Relaxed crystal structures

AgCuAl2O4 (P-6m2), relaxed in r2SCAN:
{"group": "P-6m2", "cell": {"a": 2.864, "c": 11.775}, "sites": [["Ag", "1a", 0, 0, 0], ["Cu", "1d", "1/3", "2/3", 0.5], ["Al", "2i", "2/3", "1/3", 0.2606], ["O", "2g", 0, 0, 0.1794], ["O", "2h", "1/3", "2/3", 0.3421]]}

CuAuAl2O4 (P-6m2), relaxed in r2SCAN:
{"group": "P-6m2", "cell": {"a": 2.875, "c": 11.765}, "sites": [["Au", "1a", 0, 0, 0], ["Cu", "1d", "1/3", "2/3", 0.5], ["Al", "2i", "2/3", "1/3", 0.2606], ["O", "2g", 0, 0, 0.1801], ["O", "2h", "1/3", "2/3", 0.342]]}

AgAuAl2O4 (P-6m2), relaxed in r2SCAN:
{"group": "P-6m2", "cell": {"a": 2.89, "c": 12.245}, "sites": [["Ag", "1a", 0, 0, 0], ["Au", "1d", "1/3", "2/3", 0.5], ["Al", "2i", "2/3", "1/3", 0.2501], ["O", "2g", 0, 0, 0.1723], ["O", "2h", "1/3", "2/3", 0.3273]]}

CuAuGa2O4 (P-6m2), relaxed in r2SCAN:
{"group": "P-6m2", "cell": {"a": 2.986, "c": 11.878}, "sites": [["Au", "1a", 0, 0, 0], ["Cu", "1d", "1/3", "2/3", 0.5], ["Ga", "2i", "2/3", "1/3", 0.2598], ["O", "2g", 0, 0, 0.1764], ["O", "2h", "1/3", "2/3", 0.3444]]}
